Relaxed structures: P-3m1 Ti2O(01-11) on I-42d ZnSnAs2(110)

6 cells of Ti2O(01-11) on 2 of ZnSnAs2(110), with [1-101] along [1-11]; the film is strained by +3.1% and −2.5% in the plane and +0.2% along its normal. The learned potential PET-MAD placed the film on the substrate, for up to three pairs of terminations. DFT then relaxed up to 6 Å on each side of the interface, with the rest of the substrate held and the rest of the film rigid, and the same atoms of each slab alone.

The interface (44 As, 36 O, 22 Sn, 72 Ti and 22 Zn atoms), relaxed in r2SCAN+rVV10:
196
Lattice="7.1687 0 0 2.3812 13.5144 0 0 0 48" pbc="T T F"
As 2.604 0.789 6.651
As 4.857 4.075 6.706
As 7.378 7.546 6.651
As 2.463 10.832 6.706
Sn 5.15 6.585 7.334
Sn 2.756 13.342 7.334
Zn 2.673 3.09 7.369
Zn 7.448 9.847 7.369
Zn 3.506 0.043 8.832
Zn 8.281 6.801 8.832
As 1.245 4.325 8.886
As 6.02 11.082 8.886
Sn 5.985 3.351 8.958
Sn 3.591 10.108 8.958
As 5.871 0.737 9.091
As 3.478 7.495 9.091
As 2.344 0.762 10.92
As 7.119 7.519 10.92
Sn 2.394 3.385 11.042
Sn 7.169 10.142 11.042
As 4.85 4.293 11.148
Zn 4.784 6.745 11.061
As 2.456 11.051 11.148
Zn 2.39 13.503 11.061
As 6.029 0.924 13.008
As 3.636 7.681 13.008
Sn 3.584 0 13.105
Zn 5.972 3.379 13.105
Sn 1.191 6.757 13.105
Zn 3.578 10.136 13.105
As 1.136 4.144 13.203
As 5.911 10.901 13.203
As 4.72 4.144 15.077
As 2.327 10.901 15.077
Sn 0 0 15.174
Zn 2.388 3.379 15.174
Sn 4.775 6.757 15.174
Zn 7.162 10.136 15.174
As 2.445 0.924 15.271
As 7.22 7.681 15.271
As 1.248 4.303 17.145
As 6.023 11.06 17.145
Zn 3.584 0 17.242
Sn 5.972 3.379 17.242
Zn 1.191 6.757 17.242
Sn 3.578 10.136 17.242
As 5.917 0.765 17.34
As 3.523 7.522 17.34
As 2.333 0.765 19.214
As 7.108 7.522 19.214
Zn 0 0 19.311
Sn 2.388 3.379 19.311
Zn 4.775 6.757 19.311
Sn 7.162 10.136 19.311
As 4.833 4.303 19.408
As 2.439 11.06 19.408
As 6.029 0.924 21.282
As 3.636 7.681 21.282
Sn 3.584 0 21.38
Zn 5.972 3.379 21.38
Sn 1.191 6.757 21.38
Zn 3.578 10.136 21.38
As 1.136 4.144 21.477
As 5.911 10.901 21.477
As 2.259 10.881 23.287
Zn 2.373 3.416 23.413
As 4.719 4.022 23.358
Sn 4.756 6.608 23.406
Zn 7.139 10.069 23.4
As 7.165 7.641 23.537
Sn 2.395 13.506 23.491
As 2.466 0.967 23.567
As 0.924 4.23 25.22
As 5.879 11.137 25.208
Sn 3.534 9.926 25.348
Zn 3.669 0.042 25.52
Zn 8.179 6.702 25.561
As 3.43 7.314 25.575
As 6.091 0.572 25.811
Sn 5.579 3.318 25.849
Sn 2.111 3.431 27.329
As 7.001 7.959 27.42
Zn 2.858 12.922 27.405
Sn 6.543 10.597 27.612
Zn 4.505 7.373 27.759
As 2.595 10.192 27.812
As 2.755 0.686 27.879
As 6.285 4.987 28.172
Ti 8.216 8.984 29.578
Ti 4.743 0.435 29.737
Ti 4.155 9.47 29.729
Ti 2.8 2.695 29.8
Ti 0.917 4.907 29.847
Ti 6.116 7.13 29.825
Ti 9.195 11.714 29.791
O 6.782 0.307 29.894
O 4.857 2.471 29.974
Ti 1.719 0.004 30.123
Ti 6.965 2.342 30.143
O 2.953 4.766 30.087
O 8.228 6.963 30.09
O 6.187 9.169 30.128
O 4.144 11.504 30.096
Ti 4.974 4.555 30.178
Ti 3.127 6.838 30.203
Ti 6.235 11.286 30.182
Ti 6.643 0.068 32.038
Ti 4.656 2.3 32.076
Ti 2.688 4.557 32.126
Ti 7.869 6.825 32.124
Ti 5.877 9.044 32.1
Ti 3.854 11.312 32.09
O 6.809 2.155 32.18
O 4.852 4.39 32.243
O 2.869 6.67 32.223
O 6.034 11.15 32.24
O 4.026 13.412 32.2
Ti 1.807 1.984 32.349
Ti 3.003 8.777 32.319
O 8.043 8.895 32.252
Ti 8.218 10.945 32.332
Ti 7.007 4.254 32.363
Ti 5.041 6.488 32.396
Ti 6.185 13.257 32.359
Ti 6.576 1.953 34.31
Ti 4.591 4.201 34.337
Ti 2.596 6.471 34.328
Ti 7.759 8.708 34.346
Ti 5.779 10.964 34.319
Ti 3.775 13.217 34.311
O 1.562 1.787 34.459
O 6.742 4.035 34.468
O 4.747 6.29 34.477
O 2.759 8.545 34.456
O 7.933 10.797 34.457
O 5.934 13.049 34.46
Ti 3.716 1.631 34.626
Ti 1.724 3.884 34.626
Ti 6.9 6.136 34.626
Ti 4.907 8.389 34.626
Ti 2.914 10.641 34.626
Ti 8.09 12.893 34.626
Ti 1.299 1.562 36.582
Ti 6.475 3.815 36.582
Ti 4.483 6.067 36.582
Ti 2.49 8.32 36.582
Ti 7.666 10.572 36.582
Ti 5.673 12.824 36.582
O 3.462 1.405 36.734
O 1.47 3.658 36.734
O 6.646 5.91 36.734
O 4.653 8.162 36.734
O 2.66 10.415 36.734
O 7.836 12.667 36.734
Ti 5.628 1.245 36.87
Ti 3.635 3.498 36.87
Ti 1.643 5.75 36.87
Ti 6.819 8.002 36.87
Ti 4.826 10.255 36.87
Ti 2.833 12.507 36.87
Ti 3.203 1.197 38.822
Ti 1.21 3.449 38.822
Ti 6.386 5.702 38.822
Ti 4.393 7.954 38.822
Ti 2.401 10.207 38.822
Ti 7.577 12.459 38.822
O 5.334 1.025 38.949
O 3.342 3.277 38.949
O 1.349 5.53 38.949
O 6.525 7.782 38.949
O 4.532 10.035 38.949
O 2.539 12.287 38.949
Ti 0.316 0.864 39.127
Ti 5.492 3.116 39.127
Ti 3.499 5.368 39.127
Ti 1.506 7.621 39.127
Ti 6.682 9.873 39.127
Ti 4.689 12.126 39.127
Ti 5.213 0.933 41.004
Ti 3.22 3.186 41.004
Ti 1.228 5.438 41.004
Ti 6.403 7.691 41.004
Ti 4.411 9.943 41.004
Ti 2.418 12.195 41.004
Ti 2.215 0.534 41.265
Ti 7.391 2.786 41.265
Ti 5.398 5.039 41.265
Ti 3.405 7.291 41.265
Ti 8.581 9.544 41.265
Ti 6.589 11.796 41.265
O 0.168 0.759 41.359
O 5.344 3.011 41.359
O 3.351 5.263 41.359
O 1.359 7.516 41.359
O 6.535 9.768 41.359
O 4.542 12.021 41.359

The strained slab of P-3m1 Ti2O(01-11) alone (36 O and 72 Ti atoms), relaxed in r2SCAN+rVV10:
108
Lattice="7.1687 0 0 2.3812 13.5144 0 0 0 25.6" pbc="T T F"
O 4.715 2.149 7.017
O 2.723 4.401 7.018
O 7.899 6.654 7.017
O 5.906 8.906 7.017
O 3.913 11.158 7.017
O 9.089 13.411 7.017
Ti 4.636 0.095 7.109
Ti 2.643 2.347 7.11
Ti 7.819 4.599 7.109
Ti 5.827 6.852 7.109
Ti 3.834 9.104 7.109
Ti 9.01 11.357 7.109
Ti 6.804 1.962 7.386
Ti 4.812 4.214 7.386
Ti 2.819 6.467 7.386
Ti 7.995 8.719 7.386
Ti 6.002 10.972 7.386
Ti 4.009 13.224 7.386
Ti 4.536 2.036 9.25
Ti 2.543 4.288 9.25
Ti 7.719 6.541 9.251
Ti 5.726 8.793 9.25
Ti 3.734 11.046 9.251
Ti 8.91 13.298 9.25
O 6.676 1.865 9.437
O 4.683 4.117 9.437
O 2.69 6.37 9.437
O 7.867 8.622 9.437
O 5.874 10.875 9.437
O 3.881 13.127 9.437
Ti 1.671 1.706 9.575
Ti 6.848 3.958 9.575
Ti 4.855 6.211 9.575
Ti 2.862 8.463 9.575
Ti 8.038 10.715 9.575
Ti 6.045 12.968 9.575
Ti 6.408 1.661 11.513
Ti 4.415 3.913 11.513
Ti 2.422 6.166 11.513
Ti 7.598 8.418 11.513
Ti 5.605 10.671 11.513
Ti 3.613 12.923 11.513
O 1.403 1.497 11.668
O 6.579 3.75 11.668
O 4.586 6.002 11.668
O 2.593 8.255 11.668
O 7.769 10.507 11.668
O 5.776 12.759 11.668
Ti 3.558 1.345 11.82
Ti 1.565 3.597 11.82
Ti 6.742 5.85 11.82
Ti 4.749 8.102 11.82
Ti 2.756 10.354 11.82
Ti 7.932 12.607 11.82
Ti 1.141 1.276 13.776
Ti 6.317 3.528 13.776
Ti 4.324 5.781 13.776
Ti 2.332 8.033 13.776
Ti 7.508 10.285 13.776
Ti 5.515 12.538 13.776
O 3.304 1.119 13.927
O 1.312 3.371 13.927
O 6.487 5.623 13.927
O 4.495 7.876 13.927
O 2.502 10.128 13.927
O 7.678 12.381 13.927
Ti 5.47 0.959 14.064
Ti 3.477 3.211 14.064
Ti 1.484 5.463 14.064
Ti 6.66 7.716 14.064
Ti 4.668 9.968 14.064
Ti 2.675 12.221 14.064
Ti 3.045 0.91 16.016
Ti 1.052 3.163 16.016
Ti 6.228 5.415 16.016
Ti 4.235 7.668 16.016
Ti 2.243 9.92 16.016
Ti 7.418 12.172 16.016
O 5.176 0.738 16.143
O 3.183 2.991 16.143
O 1.191 5.243 16.143
O 6.367 7.496 16.143
O 4.374 9.748 16.143
O 2.381 12.001 16.143
Ti 0.157 0.577 16.32
Ti 5.333 2.829 16.32
Ti 3.341 5.082 16.32
Ti 1.348 7.334 16.32
Ti 6.524 9.587 16.32
Ti 4.531 11.839 16.32
Ti 5.055 0.647 18.197
Ti 3.062 2.899 18.197
Ti 1.069 5.152 18.197
Ti 6.245 7.404 18.197
Ti 4.253 9.656 18.197
Ti 2.26 11.909 18.197
Ti 2.057 0.247 18.459
Ti 7.233 2.5 18.459
Ti 5.24 4.752 18.459
Ti 3.247 7.005 18.459
Ti 8.423 9.257 18.459
Ti 6.431 11.509 18.459
O 7.178 0.472 18.553
O 5.186 2.724 18.553
O 3.193 4.977 18.553
O 8.369 7.229 18.553
O 6.376 9.482 18.553
O 4.384 11.734 18.553
